Relaxed structures from a DFT study of an adlayer of Cp on Si-terminated hexagonal MoSi2(10-11)

They can include metastable forms and reference structures, such as a clean host or a free molecule. Learned potentials proposed many of the starting structures, and made any amorphous part.

A slab (C40H40Mo30Si70), relaxed in rev-vdW-DF2 with the first 45 atoms held:
180
Lattice="13.8718 0 0 -5.2924 12.8226 0 0 0 25" pbc="T T F"
Si 7.802 1.327 6.018
Si 2.546 1.763 6
Si 3.97 3.891 6.018
Si -1.287 4.328 6
Si 0.137 6.456 6.018
Si 8.752 6.892 6
Si -3.696 9.02 6.018
Si 4.919 9.457 6
Si 6.343 11.585 6.018
Si 1.086 12.021 6
Si 11.927 1.24 6.596
Si 8.094 3.804 6.596
Si 4.261 6.369 6.596
Si 0.429 8.933 6.596
Si -3.404 11.498 6.596
Si 5.538 2.025 7.139
Mo 0.258 2.458 7.148
Si 1.705 4.59 7.139
Mo 10.297 5.023 7.148
Si -2.128 7.154 7.139
Mo 6.464 7.587 7.148
Si 7.911 9.719 7.139
Mo 2.631 10.152 7.148
Si 4.079 12.283 7.139
Mo -1.202 12.716 7.148
Mo 9.633 1.958 7.717
Mo 5.8 4.523 7.717
Mo 1.968 7.087 7.717
Mo -1.865 9.652 7.717
Mo 8.174 12.216 7.717
Mo 7.054 0.176 8.287
Si 1.803 0.589 8.296
Mo 3.221 2.74 8.287
Si 11.842 3.153 8.296
Mo -0.612 5.305 8.287
Si 8.009 5.718 8.296
Mo 9.427 7.869 8.287
Si 4.176 8.282 8.296
Mo 5.594 10.434 8.287
Si 0.343 10.847 8.296
Si 11.172 0.112 8.839
Si 7.34 2.676 8.839
Si 3.507 5.241 8.839
Si -0.326 7.805 8.839
Si -4.159 10.37 8.839
Si 13.303 1.31 9.335
Si 9.486 3.883 9.349
Si 5.627 6.458 9.344
Si 1.802 9.015 9.326
Si 4.715 0.87 9.423
Si 0.854 3.442 9.393
Si 10.922 5.98 9.39
Si 7.038 8.585 9.378
Si 3.233 11.122 9.406
Si -2.019 11.594 9.353
Si 5 3.327 10.037
Si -2.671 8.456 10.014
Si 7.337 11.01 10.036
Si 8.8 0.776 10.166
Si 1.117 5.888 10.172
Si 8.66 6.683 10.444
Si 2.492 1.582 10.487
Mo -4.308 12.163 10.533
Mo 11.014 2.013 10.601
Mo 7.257 4.504 10.606
Mo 3.319 7.149 10.596
Si 4.779 9.238 10.614
Mo -0.43 9.613 10.61
Si 0.985 11.841 10.575
Si -1.371 4.094 10.691
Mo 2.729 4.076 11.109
Mo 8.884 9.139 11.056
Mo 5.085 11.739 11.12
Mo 6.495 1.484 11.199
Mo -1.203 6.59 11.156
Mo 0.146 2.094 11.518
Mo 10.116 4.872 11.509
Mo 6.36 7.318 11.517
Mo 2.402 9.904 11.491
Mo -1.378 12.464 11.565
Si -2.75 10.367 11.736
Si 8.776 2.732 11.819
Si 4.995 5.189 11.839
Si 1.026 7.81 11.824
Si 7.4 12.761 11.904
Si 10.321 7.327 12.174
Si 0.534 4.36 12.331
Si 6.592 9.764 12.252
Si 2.836 12.163 12.293
Si 4.081 2.254 12.528
Si 1.889 0.623 12.634
Si 6.288 3.453 12.759
Si 8.11 5.969 12.819
Si -1.52 8.581 12.778
Si 0.254 10.872 12.833
Si 10.542 0.608 12.902
Si 2.834 5.78 12.932
Si 8.627 10.927 12.856
Si 4.552 7.349 13.142
Si 12.387 1.945 13.287
C -0.976 6.233 13.541
C 6.827 1.216 13.575
C 8.733 2.568 13.78
C 0.889 7.646 13.772
C 7.968 0.263 13.925
H 5.862 0.845 13.926
C 0.212 5.321 13.911
H -1.933 5.843 13.914
C 9.198 1.149 14.143
C 7.25 2.585 14.125
C 1.418 6.261 14.15
C -0.599 7.605 14.103
H 4.495 10.547 14.065
H -3.242 10.958 14.097
H 9.33 3.359 14.26
H 1.404 8.477 14.264
C -4.26 10.81 14.526
C 3.968 2.401 14.576
H 9.627 8.547 14.604
H 7.722 7.227 14.72
C 4.814 9.731 14.71
H 0.022 4.692 14.795
C 8.078 6.174 14.777
H 3.067 8.407 14.85
C 4.158 8.411 14.768
C 0.266 10.963 14.845
H 2.485 12.461 14.809
H 5.006 2.167 14.866
H 4.097 4.655 14.874
H 0.339 12.069 14.862
C 3.581 3.728 15.118
H 3.131 0.38 15.206
H 9.578 1.091 15.172
C 12.543 2.313 15.213
H 7.06 2.768 15.196
H 6.07 5.206 15.239
H 1.773 6.231 15.195
H -0.808 7.775 15.173
C 9.503 9.472 15.158
C 3.05 1.462 15.272
H -0.259 2.595 15.252
H 10.244 6.632 15.364
H 2.444 10.488 15.361
H -1.954 10.858 15.397
H 0.866 0.01 15.54
H 11.586 4.375 15.49
C 7.091 5.387 15.562
C 9.309 6.132 15.613
C 5.87 9.742 15.586
C 1.394 10.366 15.612
C -0.938 10.55 15.618
C -4.486 11.754 15.645
H 6.567 10.566 15.74
H 12.691 0.107 15.799
C 11.627 3.331 15.794
C 4.887 7.691 15.843
C 12.226 1.071 15.973
C 2.549 3.576 15.999
C 2.227 2.168 16.104
H 4.629 6.695 16.198
C 5.914 8.476 16.283
C 9.252 9.626 16.486
H 2.057 4.371 16.56
C 7.663 4.985 16.728
C 0.897 9.691 16.687
C -0.549 9.808 16.691
H 1.477 1.752 16.777
C 10.871 2.738 16.762
C 9.033 5.47 16.768
C 9.178 11.045 16.79
C 11.243 1.342 16.873
H 6.651 8.198 17.035
H 9.134 8.818 17.207
H 10.091 3.216 17.348
H 1.489 9.158 17.432
H -1.216 9.386 17.443
H 7.178 4.404 17.513
H 10.789 0.624 17.557
H 9.722 5.339 17.602
H 8.996 11.467 17.778

A slab (C50H50Mo30Si70), relaxed in rev-vdW-DF2 with the first 45 atoms held:
200
Lattice="13.8718 0 0 -5.2924 12.8226 0 0 0 25" pbc="T T F"
Si 7.802 1.327 6.018
Si 2.546 1.763 6
Si 3.97 3.891 6.018
Si -1.287 4.328 6
Si 0.137 6.456 6.018
Si 8.752 6.892 6
Si -3.696 9.02 6.018
Si 4.919 9.457 6
Si 6.343 11.585 6.018
Si 1.086 12.021 6
Si 11.927 1.24 6.596
Si 8.094 3.804 6.596
Si 4.261 6.369 6.596
Si 0.429 8.933 6.596
Si -3.404 11.498 6.596
Si 5.538 2.025 7.139
Mo 0.258 2.458 7.148
Si 1.705 4.59 7.139
Mo 10.297 5.023 7.148
Si -2.128 7.154 7.139
Mo 6.464 7.587 7.148
Si 7.911 9.719 7.139
Mo 2.631 10.152 7.148
Si 4.079 12.283 7.139
Mo -1.202 12.716 7.148
Mo 9.633 1.958 7.717
Mo 5.8 4.523 7.717
Mo 1.968 7.087 7.717
Mo -1.865 9.652 7.717
Mo 8.174 12.216 7.717
Mo 7.054 0.176 8.287
Si 1.803 0.589 8.296
Mo 3.221 2.74 8.287
Si 11.842 3.153 8.296
Mo -0.612 5.305 8.287
Si 8.009 5.718 8.296
Mo 9.427 7.869 8.287
Si 4.176 8.282 8.296
Mo 5.594 10.434 8.287
Si 0.343 10.847 8.296
Si 11.172 0.112 8.839
Si 7.34 2.676 8.839
Si 3.507 5.241 8.839
Si -0.326 7.805 8.839
Si -4.159 10.37 8.839
Si 5.648 6.465 9.332
Si 1.807 9.016 9.317
Si -2.02 11.58 9.35
Si 4.687 0.855 9.411
Si 13.281 1.3 9.36
Si 0.857 3.39 9.4
Si 9.499 3.874 9.364
Si 10.865 5.997 9.436
Si 7.076 8.558 9.387
Si 3.247 11.134 9.401
Si -2.676 8.465 10.041
Si 7.371 11.034 10.041
Si 5.009 3.275 10.106
Si 1.12 5.853 10.118
Si 8.791 0.783 10.176
Si 2.418 1.497 10.538
Si 4.79 9.256 10.485
Si 0.972 11.846 10.53
Mo -4.292 12.184 10.538
Mo 10.975 1.994 10.574
Si -1.396 4.124 10.589
Mo 7.227 4.559 10.572
Mo 3.303 7.087 10.582
Mo -0.419 9.646 10.573
Si 8.645 6.666 10.726
Mo 6.496 1.423 11.14
Mo 8.883 9.139 11.1
Mo 5.14 11.745 11.124
Mo 2.698 4 11.186
Mo -1.171 6.611 11.166
Mo 0.07 2.173 11.547
Mo 6.222 7.354 11.537
Mo 2.46 9.87 11.497
Mo -1.373 12.463 11.539
Mo 10.166 4.742 11.555
Si 4.881 5.25 11.64
Si 1.048 7.802 11.734
Si -2.834 10.413 11.789
Si 12.74 0.003 11.915
Si 8.533 2.805 11.869
Si 6.56 9.755 12.184
Si 2.88 12.128 12.232
Si 4.308 2.178 12.344
Si 0.438 4.467 12.286
Si 10.41 7.256 12.416
Si -1.405 8.632 12.683
Si 0.327 10.949 12.744
Si 10.517 0.745 12.766
Si 2.814 5.865 12.761
Si 11.851 3.055 12.92
Si 4.205 8.474 12.883
Si 8.558 10.903 12.919
Si 6.841 5.375 13.059
Si 2.027 1.816 13.163
C 6.766 1.039 13.539
C -0.815 6.37 13.515
C 1.064 7.751 13.71
C 8.561 2.53 13.799
C 7.987 0.166 13.85
H 5.837 0.589 13.911
Si 5.629 3.489 13.918
C 0.346 5.447 13.876
H -1.769 6.002 13.894
C -0.405 7.744 14.032
C 9.142 1.139 14.068
H 8.823 5.851 14.129
C 1.561 6.366 14.111
C 7.102 2.339 14.238
H 1.64 8.572 14.157
H 9.133 3.316 14.309
H 9.225 8.036 14.281
H -2.967 10.069 14.321
C 10.311 7.867 14.403
H 7.157 7.929 14.593
H 5.544 10.608 14.562
H -1.993 12.195 14.618
C 7.885 5.787 14.719
H -0.643 9.906 14.663
C -0.131 10.887 14.65
H 2.577 12.308 14.707
H 13.236 0.481 14.837
H 0.182 4.814 14.754
C 8.748 11.193 14.844
H -0.713 2.72 14.874
C 4.408 8.633 14.88
C -2.903 9.13 14.851
H -4.064 11.491 14.922
C 12.085 2.971 14.966
H 2.49 4.213 14.976
H 5.27 7.941 14.957
H 9.517 1.069 15.092
H 3.514 1.776 15.119
C 2.43 1.965 15.13
H 1.933 6.302 15.14
H -0.602 7.911 15.105
C -1.081 11.917 15.144
C 7.375 7.079 15.236
C 4.85 10.033 15.173
H 7.128 2.156 15.34
C 7.909 12.331 15.313
H 11.356 0.904 15.498
C 2.052 3.35 15.463
H 4.476 6.121 15.513
C 10.566 6.955 15.537
H -1.54 5.171 15.559
H 10.232 5.929 15.588
H 1.785 10.191 15.633
C 5.201 4 15.716
C 0.929 10.853 15.676
C 11.389 1.946 15.774
C 11.904 4.205 15.781
C 8.442 10.115 15.84
H 6.281 4.299 15.867
H 8.861 9.122 15.86
H 8.514 3.983 15.993
C 8.065 4.971 15.95
C 3.483 8.331 16.008
C 1.695 1.147 16.122
C 4.474 5.219 16.113
C -2.399 8.971 16.111
H 1.788 0.072 16.238
H 2.996 7.379 16.183
C 4.273 10.455 16.329
C -0.636 12.386 16.345
C 1.168 3.341 16.502
C -2.636 7.612 16.53
C 7.263 11.973 16.455
C 7.226 7.005 16.591
H -1.909 9.747 16.7
C 0.617 11.731 16.671
C 4.986 3.061 16.847
C 7.589 10.602 16.772
H 4.42 11.429 16.796
C 0.953 1.973 16.915
H 5.422 2.066 16.908
C 10.854 2.503 16.893
C 11.183 3.915 16.898
C 3.454 9.386 16.866
H 4.143 0.289 16.973
H 0.715 4.213 16.973
C 7.691 5.715 17.036
H 6.638 12.612 17.074
H 6.822 7.787 17.232
C 3.962 5.047 17.366
H -2.335 7.184 17.487
H 7.206 10.055 17.633
H 1.202 11.91 17.575
H 0.297 1.659 17.726
H 10.293 1.981 17.669
H 10.912 4.621 17.683
C 4.271 3.704 17.815
H 2.893 9.428 17.8
H 3.419 5.79 17.95
H 7.712 5.376 18.072
H 3.987 3.288 18.781

A slab (C50H50Mo30Si70), relaxed in rev-vdW-DF2 with the first 45 atoms held:
200
Lattice="13.8718 0 0 -5.2924 12.8226 0 0 0 25" pbc="T T F"
Si 7.802 1.327 6.018
Si 2.546 1.763 6
Si 3.97 3.891 6.018
Si -1.287 4.328 6
Si 0.137 6.456 6.018
Si 8.752 6.892 6
Si -3.696 9.02 6.018
Si 4.919 9.457 6
Si 6.343 11.585 6.018
Si 1.086 12.021 6
Si 11.927 1.24 6.596
Si 8.094 3.804 6.596
Si 4.261 6.369 6.596
Si 0.429 8.933 6.596
Si -3.404 11.498 6.596
Si 5.538 2.025 7.139
Mo 0.258 2.458 7.148
Si 1.705 4.59 7.139
Mo 10.297 5.023 7.148
Si -2.128 7.154 7.139
Mo 6.464 7.587 7.148
Si 7.911 9.719 7.139
Mo 2.631 10.152 7.148
Si 4.079 12.283 7.139
Mo -1.202 12.716 7.148
Mo 9.633 1.958 7.717
Mo 5.8 4.523 7.717
Mo 1.968 7.087 7.717
Mo -1.865 9.652 7.717
Mo 8.174 12.216 7.717
Mo 7.054 0.176 8.287
Si 1.803 0.589 8.296
Mo 3.221 2.74 8.287
Si 11.842 3.153 8.296
Mo -0.612 5.305 8.287
Si 8.009 5.718 8.296
Mo 9.427 7.869 8.287
Si 4.176 8.282 8.296
Mo 5.594 10.434 8.287
Si 0.343 10.847 8.296
Si 11.172 0.112 8.839
Si 7.34 2.676 8.839
Si 3.507 5.241 8.839
Si -0.326 7.805 8.839
Si -4.159 10.37 8.839
Si 5.648 6.465 9.332
Si 1.808 9.016 9.317
Si -2.021 11.581 9.348
Si 4.687 0.856 9.411
Si 13.282 1.301 9.361
Si 0.857 3.391 9.401
Si 9.499 3.874 9.364
Si 10.866 5.997 9.437
Si 7.077 8.558 9.387
Si 3.248 11.136 9.401
Si -2.676 8.466 10.04
Si 7.37 11.034 10.04
Si 5.008 3.275 10.108
Si 1.12 5.855 10.117
Si 8.792 0.786 10.175
Si 2.417 1.495 10.545
Si 4.791 9.257 10.48
Si 0.972 11.848 10.527
Mo -4.294 12.184 10.538
Mo 10.976 1.994 10.575
Si -1.396 4.127 10.588
Mo 7.228 4.561 10.571
Mo 3.304 7.088 10.581
Mo -0.418 9.648 10.574
Si 8.644 6.668 10.726
Mo 6.497 1.424 11.14
Mo 8.883 9.139 11.1
Mo 5.14 11.746 11.127
Mo 2.697 4 11.187
Mo -1.169 6.615 11.167
Mo 6.221 7.358 11.538
Mo 2.462 9.874 11.497
Mo -1.369 12.462 11.536
Mo 0.069 2.18 11.551
Mo 10.167 4.744 11.556
Si 4.883 5.252 11.644
Si 1.052 7.804 11.733
Si -2.834 10.414 11.787
Si 12.737 0.009 11.909
Si 8.53 2.81 11.875
Si 6.568 9.761 12.182
Si 2.877 12.135 12.23
Si 4.308 2.176 12.348
Si 0.439 4.476 12.289
Si 10.413 7.259 12.415
Si -1.403 8.635 12.684
Si 0.33 10.952 12.743
Si 10.513 0.75 12.767
Si 2.811 5.87 12.754
Si 11.848 3.069 12.921
Si 4.225 8.526 12.887
Si 8.569 10.914 12.912
Si 6.848 5.38 13.055
Si 2.022 1.876 13.171
C 6.763 1.045 13.54
C -0.808 6.38 13.518
C 1.07 7.763 13.709
C 7.984 0.171 13.849
C 8.558 2.535 13.806
H 5.835 0.594 13.911
Si 5.63 3.499 13.917
C 0.355 5.459 13.879
H -1.76 6.01 13.899
C -0.399 7.754 14.034
C 9.139 1.143 14.072
H 8.832 5.852 14.126
C 1.57 6.38 14.111
C 7.098 2.344 14.243
H 1.645 8.586 14.153
H 9.131 3.319 14.318
H 9.233 8.041 14.282
H -2.962 10.076 14.323
C 10.319 7.873 14.404
H 7.174 7.94 14.571
H 5.569 10.677 14.566
C -0.138 10.904 14.648
H -1.996 12.22 14.603
C 7.891 5.796 14.713
H -0.652 9.923 14.663
H 2.573 12.312 14.704
H 13.255 0.506 14.824
H 0.193 4.829 14.758
C 8.762 11.214 14.833
H -0.707 2.727 14.871
C 4.436 8.7 14.881
C -2.896 9.136 14.852
H -4.048 11.511 14.908
C 12.093 2.982 14.968
H 2.505 4.259 15.007
H 5.301 8.014 14.962
H 9.514 1.068 15.095
H 3.51 1.815 15.121
C 2.428 2.011 15.137
H 1.948 6.319 15.139
H -0.595 7.922 15.107
C -1.085 11.942 15.132
C 7.389 7.095 15.222
C 4.87 10.103 15.173
H 7.119 2.16 15.345
C 7.931 12.358 15.305
H 11.358 0.915 15.489
C 2.06 3.395 15.483
H 4.508 6.17 15.457
C 10.576 6.961 15.537
H -1.525 5.178 15.571
H 10.244 5.934 15.586
H 1.771 10.206 15.641
C 5.199 4.04 15.707
C 0.919 10.873 15.676
C 11.39 1.956 15.768
C 11.912 4.212 15.786
C 8.458 10.14 15.834
H 6.284 4.326 15.857
C 8.065 4.987 15.95
H 8.87 9.144 15.851
H 8.507 3.996 15.999
C 3.507 8.394 16.003
C 1.692 1.188 16.124
C 4.492 5.28 16.076
C -2.391 8.978 16.111
H 1.778 0.112 16.23
H 3.019 7.442 16.17
C 4.287 10.522 16.327
C -0.639 12.42 16.329
C 1.177 3.382 16.524
C -2.626 7.618 16.529
C 7.296 12.007 16.456
C 7.242 7.032 16.577
H -1.902 9.754 16.701
C 0.61 11.762 16.663
C 7.616 10.635 16.773
H 4.431 11.496 16.796
C 0.955 2.012 16.925
H 5.388 2.13 16.94
C 10.848 2.511 16.885
C 4.969 3.13 16.858
C 11.183 3.922 16.897
C 3.47 9.451 16.86
H 4.144 0.332 16.95
H 0.731 4.253 17.003
C 7.697 5.741 17.031
H 6.68 12.652 17.079
H 6.843 7.821 17.212
C 3.981 5.144 17.335
H -2.323 7.189 17.485
H 7.238 10.093 17.639
H 1.194 11.947 17.566
H 0.3 1.694 17.736
H 10.279 1.988 17.655
H 10.908 4.626 17.683
C 4.27 3.808 17.813
H 2.903 9.493 17.791
H 3.455 5.91 17.905
H 7.716 5.41 18.069
H 3.98 3.418 18.789

A slab (C50H50Mo30Si70), relaxed in rev-vdW-DF2 with the first 45 atoms held:
200
Lattice="13.8718 0 0 -5.2924 12.8226 0 0 0 25" pbc="T T F"
Si 7.802 1.327 6.018
Si 2.546 1.763 6
Si 3.97 3.891 6.018
Si -1.287 4.328 6
Si 0.137 6.456 6.018
Si 8.752 6.892 6
Si -3.696 9.02 6.018
Si 4.919 9.457 6
Si 6.343 11.585 6.018
Si 1.086 12.021 6
Si 11.927 1.24 6.596
Si 8.094 3.804 6.596
Si 4.261 6.369 6.596
Si 0.429 8.933 6.596
Si -3.404 11.498 6.596
Si 5.538 2.025 7.139
Mo 0.258 2.458 7.148
Si 1.705 4.59 7.139
Mo 10.297 5.023 7.148
Si -2.128 7.154 7.139
Mo 6.464 7.587 7.148
Si 7.911 9.719 7.139
Mo 2.631 10.152 7.148
Si 4.079 12.283 7.139
Mo -1.202 12.716 7.148
Mo 9.633 1.958 7.717
Mo 5.8 4.523 7.717
Mo 1.968 7.087 7.717
Mo -1.865 9.652 7.717
Mo 8.174 12.216 7.717
Mo 7.054 0.176 8.287
Si 1.803 0.589 8.296
Mo 3.221 2.74 8.287
Si 11.842 3.153 8.296
Mo -0.612 5.305 8.287
Si 8.009 5.718 8.296
Mo 9.427 7.869 8.287
Si 4.176 8.282 8.296
Mo 5.594 10.434 8.287
Si 0.343 10.847 8.296
Si 11.172 0.112 8.839
Si 7.34 2.676 8.839
Si 3.507 5.241 8.839
Si -0.326 7.805 8.839
Si -4.159 10.37 8.839
Si 13.283 1.315 9.332
Si 9.493 3.88 9.344
Si 5.648 6.472 9.301
Si 1.79 9.022 9.328
Si -2.016 11.596 9.343
Si 4.688 0.848 9.425
Si 0.873 3.396 9.397
Si 10.895 5.981 9.432
Si 7.062 8.573 9.366
Si 3.229 11.127 9.407
Si 7.357 11.021 10.031
Si 5.006 3.258 10.091
Si 1.136 5.878 10.126
Si -2.695 8.434 10.072
Si 8.792 0.779 10.154
Mo 10.969 1.994 10.547
Mo -4.331 12.206 10.482
Si 2.444 1.486 10.588
Si -1.399 4.125 10.584
Mo 7.234 4.558 10.551
Mo 3.341 7.114 10.554
Si 4.775 9.241 10.589
Mo -0.478 9.617 10.637
Si 0.946 11.816 10.625
Si 8.661 6.642 10.697
Mo 6.51 1.442 11.121
Mo 8.893 9.136 11.06
Mo 5.132 11.751 11.111
Mo 2.72 4.045 11.193
Mo -1.168 6.628 11.199
Mo 0.071 2.182 11.523
Mo 10.163 4.711 11.537
Si 4.922 5.222 11.544
Mo 6.283 7.329 11.51
Mo 2.411 9.895 11.496
Si -2.897 10.499 11.611
Mo -1.351 12.445 11.583
Si 12.697 0.051 11.839
Si 8.529 2.8 11.843
Si 1.132 7.752 11.792
Si 0.44 4.473 12.223
Si 6.644 9.764 12.178
Si 2.884 12.152 12.219
Si 10.453 7.147 12.297
Si 4.321 2.193 12.387
Si 10.523 0.764 12.751
Si 8.626 11.011 12.812
Si 11.856 2.997 12.915
Si -1.269 8.709 12.923
Si 2.977 5.768 13.022
Si 0.257 10.823 12.991
Si 6.885 5.442 13.07
Si 4.437 7.594 13.077
Si 1.99 2.235 13.163
C 6.794 1.12 13.48
C -0.848 6.187 13.527
C 1.063 7.507 13.734
C 7.985 0.226 13.827
H 5.846 0.668 13.78
C 8.592 2.582 13.777
H 2.986 9.452 13.847
Si 5.663 3.565 13.927
C 0.305 5.236 13.89
H -1.825 5.838 13.86
H -3.106 10.157 13.867
C 9.159 1.183 14.036
H 9.268 8.183 14.014
H 5.121 10.914 14.046
H 8.803 6.072 14.135
C -0.399 7.519 14.06
C 7.131 2.404 14.213
C 1.515 6.113 14.177
C 10.343 7.958 14.172
H 1.62 8.312 14.203
H 9.171 3.368 14.281
C -2.707 9.229 14.275
C 3.882 9.019 14.364
H 0.09 4.543 14.703
C 7.877 5.95 14.735
H 6.973 8.05 14.677
C 4.766 10.159 14.743
C 8.986 11.391 14.691
H -3.831 11.738 14.675
H 2.565 12.443 14.735
H 13.485 0.686 14.771
H 1.778 10.839 14.831
H -0.774 2.747 14.932
H 3.49 0.461 15.016
C 12.014 2.981 14.98
H 9.537 1.102 15.058
C 2.356 2.439 15.099
H 3.179 3.172 15.05
H -0.57 7.642 15.144
C 0.706 10.73 15.083
H 1.806 6.081 15.242
C 8.194 12.528 15.237
H 7.158 2.2 15.312
C 7.301 7.207 15.284
H 5.452 0.1 15.421
C 10.582 7.296 15.445
H 11.383 0.889 15.549
C 2.781 1.084 15.554
H -1.677 5.199 15.559
H 4.413 6.117 15.634
C -2.255 9.312 15.626
H 9.117 9.294 15.647
H 10.192 6.32 15.72
C 3.545 8.401 15.683
C 8.781 10.316 15.71
C 11.359 1.939 15.805
C 5.243 4.02 15.764
C 11.792 4.221 15.785
H 2.921 7.525 15.815
C 0.231 11.922 15.832
H 8.626 4.157 15.947
H 6.297 4.356 15.948
C 8.142 5.128 15.943
H 0.993 8.636 15.991
C 1.355 2.842 16.118
C 4.378 5.159 16.141
C 0.645 9.651 16.121
H -1.788 10.196 16.051
C 4.91 10.181 16.098
H 0.92 3.833 16.203
C -2.562 8.118 16.296
C 7.684 12.178 16.449
C 7.226 7.109 16.642
C 2.077 0.739 16.668
C 4.182 9.074 16.676
C 8.04 10.807 16.734
H 5.456 10.935 16.659
C 4.959 2.991 16.801
H 5.43 2.011 16.851
C 10.82 2.489 16.926
C 11.098 3.913 16.913
C 1.209 1.838 17.029
H 12.437 0.01 17.131
C 7.771 5.837 17.054
C -0.038 11.587 17.128
H -3.147 12.611 17.199
C 3.704 4.85 17.285
H -2.298 7.884 17.328
H 6.808 7.862 17.308
C 0.254 10.184 17.314
H 7.741 10.248 17.621
H 10.292 1.953 17.716
C 4.062 3.506 17.691
H 10.817 4.615 17.699
H 4.14 8.827 17.737
H 3.02 5.505 17.829
H 0.553 1.864 17.9
H -0.392 12.272 17.898
H 7.841 5.483 18.083
H 0.176 9.641 18.255
H 3.665 2.992 18.566

A slab (C50H50Mo30Si70), relaxed in rev-vdW-DF2 with the first 45 atoms held:
200
Lattice="13.8718 0 0 -5.2924 12.8226 0 0 0 25" pbc="T T F"
Si 7.802 1.327 6.018
Si 2.546 1.763 6
Si 3.97 3.891 6.018
Si -1.287 4.328 6
Si 0.137 6.456 6.018
Si 8.752 6.892 6
Si -3.696 9.02 6.018
Si 4.919 9.457 6
Si 6.343 11.585 6.018
Si 1.086 12.021 6
Si 11.927 1.24 6.596
Si 8.094 3.804 6.596
Si 4.261 6.369 6.596
Si 0.429 8.933 6.596
Si -3.404 11.498 6.596
Si 5.538 2.025 7.139
Mo 0.258 2.458 7.148
Si 1.705 4.59 7.139
Mo 10.297 5.023 7.148
Si -2.128 7.154 7.139
Mo 6.464 7.587 7.148
Si 7.911 9.719 7.139
Mo 2.631 10.152 7.148
Si 4.079 12.283 7.139
Mo -1.202 12.716 7.148
Mo 9.633 1.958 7.717
Mo 5.8 4.523 7.717
Mo 1.968 7.087 7.717
Mo -1.865 9.652 7.717
Mo 8.174 12.216 7.717
Mo 7.054 0.176 8.287
Si 1.803 0.589 8.296
Mo 3.221 2.74 8.287
Si 11.842 3.153 8.296
Mo -0.612 5.305 8.287
Si 8.009 5.718 8.296
Mo 9.427 7.869 8.287
Si 4.176 8.282 8.296
Mo 5.594 10.434 8.287
Si 0.343 10.847 8.296
Si 11.172 0.112 8.839
Si 7.34 2.676 8.839
Si 3.507 5.241 8.839
Si -0.326 7.805 8.839
Si -4.159 10.37 8.839
Si 13.282 1.31 9.332
Si 9.487 3.89 9.345
Si 5.655 6.478 9.308
Si 1.802 9.02 9.341
Si -2.02 11.591 9.345
Si 4.684 0.841 9.423
Si 0.863 3.393 9.392
Si 10.896 5.988 9.436
Si 7.061 8.571 9.38
Si 3.229 11.127 9.404
Si 7.353 11.017 10.046
Si 8.797 0.795 10.122
Si 5.006 3.24 10.068
Si 1.138 5.878 10.118
Si -2.694 8.438 10.077
Mo 10.968 2.012 10.533
Mo -4.331 12.201 10.486
Si 2.444 1.475 10.583
Si -1.401 4.128 10.576
Mo 7.22 4.564 10.558
Mo 3.357 7.084 10.562
Si 4.77 9.24 10.612
Mo -0.471 9.613 10.639
Si 0.936 11.813 10.614
Si 8.656 6.649 10.723
Mo 6.509 1.441 11.111
Mo 8.9 9.143 11.067
Mo 5.133 11.778 11.092
Mo 2.699 4.009 11.157
Mo -1.161 6.627 11.2
Mo 0.066 2.177 11.518
Mo 10.167 4.72 11.54
Si 4.912 5.193 11.497
Mo 6.28 7.329 11.545
Mo 2.427 9.928 11.513
Si -2.893 10.498 11.624
Mo -1.351 12.443 11.584
Si 8.529 2.804 11.817
Si 1.168 7.748 11.783
Si 12.703 0.04 11.859
Si 0.425 4.467 12.214
Si 6.624 9.762 12.222
Si 2.853 12.228 12.161
Si 10.466 7.165 12.3
Si 4.345 2.21 12.39
Si 10.54 0.798 12.734
Si 8.605 10.979 12.845
Si 11.861 2.997 12.919
Si -1.236 8.705 12.928
Si 2.936 5.639 12.978
Si 0.246 10.834 12.988
Si 2.002 2.211 13.147
Si 6.906 5.455 13.13
Si 4.55 7.255 13.205
C 6.79 1.138 13.481
C -0.835 6.179 13.538
H 2.679 9.807 13.583
C 8.598 2.593 13.746
C 1.092 7.476 13.706
C 7.987 0.245 13.808
H 5.851 0.685 13.806
C 0.312 5.218 13.892
H -1.815 5.841 13.877
H -3.032 10.179 13.912
C 9.164 1.199 14.018
Si 5.675 3.601 13.96
H 9.335 8.208 14.03
H 8.979 5.827 14.107
C -0.363 7.509 14.053
C 3.637 9.574 14.09
C 7.141 2.422 14.205
H 9.192 3.378 14.228
C 1.534 6.086 14.169
C 10.404 7.974 14.185
H 1.652 8.29 14.152
H 4.699 11.505 14.169
C -2.635 9.239 14.297
C 4.583 10.485 14.519
H -3.821 11.776 14.631
H 13.434 0.652 14.745
H 0.102 4.515 14.697
H 7.384 7.956 14.747
C 9.01 11.389 14.715
H 2.573 12.457 14.712
C 8.073 5.788 14.754
C 3.9 8.301 14.789
H 1.747 10.98 14.811
H -0.758 2.698 14.919
H 3.452 0.416 14.979
H 9.537 1.132 15.043
C 12.034 2.949 14.985
H 3.215 3.13 15.037
C 2.372 2.417 15.082
H -0.505 7.645 15.14
C 0.693 10.754 15.058
H 1.833 6.07 15.235
H 3.075 7.701 15.176
H 7.188 2.211 15.301
C 7.67 7.088 15.337
C 8.214 12.522 15.26
C 10.656 7.286 15.439
H 5.282 0.064 15.454
C 2.779 1.058 15.539
C 5.394 9.884 15.531
H 11.382 0.856 15.556
H -1.613 5.16 15.581
C -2.153 9.285 15.64
H 4.258 6.056 15.74
H 10.274 6.302 15.7
C 4.975 8.595 15.728
C 11.381 1.907 15.816
C 5.273 4.031 15.817
C 11.857 4.182 15.813
H 9.29 9.35 15.758
C 8.924 10.363 15.799
C 0.159 11.892 15.848
H 8.658 3.908 15.937
C 8.299 4.93 15.947
H 1.23 8.684 15.924
H 6.311 4.416 15.989
H 6.203 10.388 16.046
C 1.393 2.843 16.114
C 0.799 9.665 16.085
H -1.661 10.151 16.074
H 0.97 3.84 16.196
C 4.336 5.098 16.239
C -2.461 8.083 16.291
H 5.358 7.876 16.442
C 7.805 12.222 16.524
C 2.103 0.738 16.675
C 7.664 6.995 16.701
H 5.59 2.005 16.84
C 5.058 2.954 16.823
C 8.251 10.888 16.856
C 1.258 1.854 17.042
C 10.895 2.452 16.963
C 11.2 3.869 16.961
C 8.07 5.665 17.079
H 12.57 0.066 17.202
C 0.013 11.529 17.155
H -3.121 12.615 17.214
H -2.174 7.824 17.311
C 0.438 10.155 17.305
C 3.693 4.71 17.377
H 7.394 7.79 17.395
C 4.14 3.38 17.736
H 10.389 1.913 17.766
H 10.956 4.566 17.763
H 8.047 10.373 17.796
H 0.625 1.901 17.929
H 2.963 5.297 17.936
H -0.336 12.178 17.958
H 8.153 5.295 18.101
H 0.475 9.604 18.244
H 3.781 2.813 18.594
